Relaxed structures: P42/nmc HgI2(001) on P-3m1 Er2O2Se(0001)

3 cells of HgI2(001) on 5 of Er2O2Se(0001), with [110] along [1-100]; the film is strained by +4.8% and +0.8% in the plane and −3.7% along its normal. The learned potential PET-MAD placed the film on the substrate, for up to three pairs of terminations. DFT then relaxed up to 6 Å on each side of the interface, with the rest of the substrate held and the rest of the film rigid, and the same atoms of each slab alone.

The interface (30 Er, 12 Hg, 24 I, 30 O and 15 Se atoms), relaxed in r2SCAN+rVV10:
111
Lattice="0 6.5249 0 -9.418 -3.2625 0 0 0 57.6" pbc="T T F"
O -5.651 -1.088 7.297
O -7.534 2.175 7.297
O -3.767 2.175 7.297
O 0 2.175 7.297
O -1.884 5.437 7.297
Er -7.536 -2.176 7.881
Er -5.652 1.087 7.881
Er -1.885 1.087 7.881
Er -3.768 4.349 7.881
Er -0.001 4.349 7.881
Se -7.535 0.002 9.886
Se -3.767 0.002 9.886
Se 0 0.002 9.886
Se -5.651 3.264 9.886
Se -1.884 3.264 9.886
Er -5.654 -1.089 11.889
Er -7.538 2.174 11.889
Er -3.771 2.174 11.889
Er -0.004 2.174 11.889
Er -1.887 5.436 11.889
O -7.534 -2.175 12.48
O -5.651 1.087 12.48
O -1.884 1.087 12.48
O -3.767 4.35 12.48
O 0 4.35 12.48
O -5.651 -1.087 14.164
O -7.534 2.175 14.164
O -3.767 2.175 14.164
O 0 2.175 14.164
O -1.884 5.438 14.164
Er -7.534 -2.175 14.721
Er -5.651 1.087 14.721
Er -1.884 1.087 14.721
Er -3.767 4.35 14.721
Er 0 4.35 14.721
Se -7.534 0 16.678
Se -3.767 0 16.678
Se 0 0 16.678
Se -5.651 3.263 16.678
Se -1.884 3.263 16.678
Er -5.651 -1.087 18.635
Er -7.534 2.175 18.635
Er -3.767 2.175 18.635
Er 0 2.175 18.635
Er -1.884 5.438 18.635
O -7.534 -2.175 19.192
O -5.651 1.087 19.192
O -1.884 1.087 19.192
O -3.767 4.35 19.192
O 0 4.35 19.192
O -5.651 -1.087 20.876
O -7.534 2.175 20.876
O -3.767 2.175 20.876
O 0 2.175 20.876
O -1.884 5.438 20.876
Er -7.533 -2.175 21.434
Er -9.417 1.087 21.432
Er -5.651 1.089 21.435
Er -1.884 1.086 21.432
Er -3.769 4.35 21.434
Se -7.526 0.004 23.393
Se -3.773 -0.001 23.403
Se -9.416 3.258 23.384
Se -5.647 3.266 23.406
Se -1.892 3.257 23.388
Er 0 2.175 25.323
Er -1.878 5.428 25.338
Er -5.654 -1.087 25.382
Er -7.545 2.182 25.358
Er -3.761 2.171 25.369
O -7.543 -2.159 25.901
O -5.66 1.112 25.927
O -1.867 1.061 25.904
O -3.758 4.344 25.932
O -0.005 4.333 25.89
I -5.352 -0.397 28.831
I -2.328 2.857 28.805
I -8.451 2.885 28.873
Hg -1.058 1.084 30.501
Hg -7.287 1.047 30.567
Hg -4.189 4.317 30.554
I -8.529 -0.809 32.193
I -5.354 2.448 32.231
I -2.219 5.736 32.184
I -5.373 -0.726 34.788
I -8.512 2.536 34.788
I -2.234 2.536 34.788
Hg -6.947 -2.35 36.491
Hg -3.808 0.913 36.491
Hg -0.668 4.175 36.491
I -8.526 -0.729 38.194
I -2.248 -0.729 38.194
I -5.387 2.534 38.194
I -5.373 -0.714 40.837
I -8.512 2.549 40.837
I -2.234 2.549 40.837
Hg -6.958 0.913 42.541
Hg -0.679 0.913 42.541
Hg -3.818 4.176 42.541
I -8.517 -0.726 44.245
I -2.238 -0.726 44.245
I -5.377 2.537 44.245
I -5.384 -0.731 46.85
I -8.523 2.531 46.85
I -2.244 2.532 46.85
Hg -6.955 -2.359 48.554
Hg -3.816 0.903 48.554
Hg -0.677 4.166 48.554
I -8.53 -0.733 50.259
I -2.251 -0.733 50.259
I -5.391 2.53 50.259

The strained slab of P42/nmc HgI2(001) alone (12 Hg and 24 I atoms), relaxed in r2SCAN+rVV10:
36
Lattice="0 6.5249 0 -9.418 -3.2625 0 0 0 34.56" pbc="T T F"
I -5.427 -0.716 6.546
I -8.568 2.545 6.543
I -2.29 2.543 6.543
Hg -6.962 0.944 8.249
Hg -0.683 0.943 8.247
Hg -3.822 4.205 8.25
I -8.545 -0.689 9.953
I -2.264 -0.692 9.953
I -5.407 2.574 9.954
I -5.412 -0.694 12.545
I -8.552 2.568 12.545
I -2.273 2.568 12.545
Hg -6.986 -2.317 14.248
Hg -3.847 0.945 14.248
Hg -0.708 4.207 14.248
I -8.565 -0.696 15.952
I -2.287 -0.696 15.952
I -5.426 2.566 15.952
I -5.412 -0.681 18.594
I -8.551 2.581 18.594
I -2.273 2.581 18.594
Hg -6.997 0.946 20.298
Hg -0.718 0.946 20.298
Hg -3.857 4.208 20.298
I -8.556 -0.693 22.003
I -2.277 -0.693 22.003
I -5.416 2.569 22.003
I -5.423 -0.699 24.607
I -8.562 2.564 24.607
I -2.283 2.564 24.607
Hg -6.994 -2.327 26.312
Hg -3.855 0.936 26.312
Hg -0.716 4.198 26.312
I -8.569 -0.7 28.017
I -2.29 -0.7 28.017
I -5.43 2.562 28.017
